Relaxed structures: I-43d Th3P4(100) on Fd-3m Si(100)

1 cell of Th3P4(100) on 5 of Si(100), with [010] along [01-3]; the film is strained by −0.7% and −0.7% in the plane and +0.7% along its normal. The learned potential PET-MAD placed the film on the substrate, for up to three pairs of terminations. DFT then relaxed up to 6 Å on each side of the interface, with the rest of the substrate held and the rest of the film rigid, and the same atoms of each slab alone.

The interface (10 H, 44 P, 85 Si and 33 Th atoms), relaxed in r2SCAN+rVV10:
172
Lattice="3.8403 7.6806 0 -7.6806 3.8403 0 0 0 60.48" pbc="T T F"
H -1.917 1.659 6.519
H -5.758 5.5 6.519
H -1.917 5.5 6.519
H 1.923 5.5 6.519
H -1.917 9.34 6.519
H -5.766 3.691 7.669
H -1.926 3.691 7.669
H -5.766 7.531 7.669
H -1.926 7.531 7.669
H 1.915 7.531 7.669
Si -1.92 2.223 7.893
Si -5.761 6.063 7.893
Si -1.92 6.063 7.893
Si 1.92 6.063 7.893
Si -1.92 9.904 7.893
Si -0.001 1.895 9.184
Si -3.842 5.736 9.184
Si -0.001 5.736 9.184
Si -3.842 9.576 9.184
Si -0.001 9.576 9.184
Si -3.84 3.818 10.54
Si 0 3.818 10.54
Si -3.84 7.658 10.54
Si 0 7.658 10.54
Si -3.84 11.498 10.54
Si -5.761 3.842 11.896
Si -1.921 3.842 11.896
Si 1.92 3.842 11.896
Si -1.921 7.683 11.896
Si 1.92 7.683 11.896
Si -1.92 1.92 13.251
Si -5.76 5.76 13.251
Si -1.92 5.76 13.251
Si 1.92 5.76 13.251
Si -1.92 9.601 13.251
Si -3.84 1.92 14.609
Si 0 1.92 14.609
Si -3.84 5.76 14.609
Si 0 5.76 14.609
Si -3.84 9.601 14.609
Si 0 0 15.966
Si -3.84 3.84 15.966
Si 0 3.84 15.966
Si -3.84 7.681 15.966
Si 0 7.681 15.966
Si -5.76 3.84 17.324
Si -1.92 3.84 17.324
Si 1.92 3.84 17.324
Si -1.92 7.681 17.324
Si 1.92 7.681 17.324
Si -1.92 1.92 18.682
Si -5.76 5.76 18.682
Si -1.92 5.76 18.682
Si 1.92 5.76 18.682
Si -1.92 9.601 18.682
Si -3.84 1.92 20.04
Si 0 1.92 20.04
Si -3.84 5.76 20.04
Si 0 5.76 20.04
Si -3.84 9.601 20.04
Si 0 0 21.397
Si -3.84 3.84 21.397
Si 0 3.84 21.397
Si -3.84 7.681 21.397
Si 0 7.681 21.397
Si -5.76 3.84 22.755
Si -1.92 3.84 22.755
Si 1.92 3.84 22.755
Si -1.92 7.681 22.755
Si 1.92 7.681 22.755
Si -1.92 1.92 24.113
Si -5.76 5.76 24.113
Si -1.92 5.76 24.113
Si 1.92 5.76 24.113
Si -1.92 9.601 24.113
Si 0.011 5.786 25.439
Si -0.015 1.845 25.463
Si -3.835 1.999 25.466
Si -3.836 5.775 25.492
Si -3.854 9.571 25.492
Si -0.076 3.814 26.71
Si 0.075 7.742 26.746
Si -3.849 3.904 26.894
Si 3.771 7.613 26.875
Si -3.887 7.664 26.904
Si -1.816 7.713 28.095
Si -5.813 3.817 28.209
Si -1.87 3.856 28.228
Si 1.719 3.864 28.178
Si 1.863 7.682 28.313
Si -1.156 5.819 29.343
Si -1.208 9.592 29.332
Si -6.526 5.694 29.495
Si -1.307 1.943 29.551
Si 1.279 5.776 29.627
Th -4.148 7.726 30.508
P -2.239 9.553 31.293
P -2.09 5.952 31.358
Th -3.96 3.782 31.552
P -6.023 5.883 31.697
P -1.644 2.171 31.776
Th 0.082 4.553 32.561
Th 3.606 7.388 32.607
P 0.849 7.199 33.348
P -4.748 8.456 33.263
Th -1.909 7.833 33.714
P -5.189 3.004 34.071
P -2.61 4.968 34.061
Th -5.308 5.885 34.737
Th -2.441 2.089 34.757
P -0.088 0.453 35.398
P 0.024 3.692 35.371
Th 1.884 5.903 35.856
P -0.337 7.769 36.229
P -3.565 7.894 36.231
Th -1.958 5.428 36.912
Th -1.945 10.235 36.912
P -2.854 2.712 37.593
P -4.889 5.273 37.592
Th -0.03 2.07 38.001
P 0.61 4.892 38.406
P 3.165 6.931 38.404
Th -4.355 7.84 39.087
Th 0.452 7.826 39.087
P -2.012 6.22 39.768
P -1.89 9.445 39.769
Th -3.872 3.992 40.176
P -1.645 2.133 40.587
P -6.097 5.849 40.585
Th -0.025 4.474 41.269
Th -3.878 11.188 41.269
P 0.872 7.193 41.949
P -4.774 8.473 41.949
Th -1.95 7.83 42.357
P -5.15 2.972 42.762
P -2.595 5.011 42.761
Th -2.435 2.079 43.444
Th -5.308 5.906 43.444
P -0.091 0.459 44.125
P 0.03 3.684 44.126
Th 1.888 5.912 44.533
P -0.337 7.769 44.942
P -3.565 7.894 44.944
Th -1.958 5.428 45.625
Th -1.945 10.235 45.626
P -2.854 2.712 46.306
P -4.889 5.273 46.306
Th -0.03 2.07 46.714
P 0.61 4.892 47.119
P 3.165 6.931 47.118
Th -4.355 7.84 47.801
Th 0.452 7.826 47.801
P -2.012 6.22 48.482
P -1.89 9.445 48.482
Th -3.869 3.994 48.899
P -1.666 2.124 49.325
P -6.074 5.84 49.329
Th -0.047 4.474 49.944
Th -3.855 11.166 49.969
P 0.829 7.229 50.622
P -4.787 8.49 50.602
Th -1.972 7.75 51.101
P -5.078 2.922 51.449
P -2.65 5.008 51.483
Th -5.346 5.91 52.121
Th -2.287 2.165 52.154
P 0.07 3.738 52.742
P -0.086 0.359 52.908
Th 1.725 5.975 53.024
P -3.795 7.966 53.64
P -0.043 8.134 53.848
Th -2.076 9.955 54.001

The strained slab of I-43d Th3P4(100) alone (44 P and 33 Th atoms), relaxed in r2SCAN+rVV10:
77
Lattice="3.8403 7.6806 0 -7.6806 3.8403 0 0 0 38.4" pbc="T T F"
Th -4.093 7.661 7.492
P -2.308 9.707 7.736
P -2.093 5.979 7.922
Th -3.955 3.802 8.511
P -6.019 5.869 8.601
P -1.702 2.208 8.803
Th -0.045 4.47 9.435
Th 3.68 7.484 9.395
P 0.855 7.161 10.118
P -4.773 8.539 10.062
Th -1.904 7.845 10.461
P -5.217 2.974 10.923
P -2.632 5.026 10.925
Th -2.449 2.078 11.599
Th -5.304 5.943 11.564
P -0.071 0.47 12.246
P 0.009 3.728 12.238
Th 1.879 5.93 12.669
P -0.35 7.791 13.07
P -3.579 7.916 13.072
Th -1.971 5.45 13.753
Th -1.959 10.257 13.753
P -2.868 2.734 14.434
P -4.902 5.295 14.434
Th -0.044 2.092 14.842
P 0.597 4.914 15.247
P 3.152 6.953 15.246
Th 0.438 7.848 15.928
Th -4.369 7.862 15.928
P -2.025 6.242 16.61
P -1.903 9.467 16.61
Th -3.886 4.014 17.018
P -1.659 2.155 17.429
P -6.111 5.871 17.427
Th -0.039 4.496 18.11
Th -3.891 11.21 18.11
P 0.858 7.215 18.79
P -4.788 8.495 18.791
Th -1.964 7.852 19.198
P -5.163 2.994 19.604
P -2.608 5.033 19.602
Th -2.449 2.101 20.285
Th -5.322 5.928 20.285
P -0.105 0.481 20.966
P 0.017 3.706 20.967
Th 1.875 5.934 21.374
P -0.35 7.791 21.783
P -3.579 7.916 21.785
Th -1.971 5.45 22.466
Th -1.959 10.257 22.467
P -2.868 2.734 23.147
P -4.902 5.295 23.147
Th -0.044 2.092 23.555
P 0.597 4.914 23.96
P 3.152 6.953 23.959
Th 0.438 7.848 24.642
Th -4.369 7.862 24.642
P -2.025 6.242 25.323
P -1.903 9.467 25.323
Th -3.883 4.016 25.741
P -1.679 2.147 26.166
P -6.088 5.862 26.17
Th -0.06 4.496 26.785
Th -3.868 11.188 26.81
P -4.801 8.512 27.443
P 0.816 7.251 27.463
Th -1.985 7.772 27.942
P -5.092 2.944 28.29
P -2.664 5.03 28.325
Th -2.301 2.187 28.995
Th -5.36 5.933 28.962
P 0.057 3.76 29.584
P -0.1 0.381 29.749
Th 1.712 5.997 29.866
P -3.809 7.988 30.482
P -0.057 8.156 30.689
Th -2.09 9.977 30.842
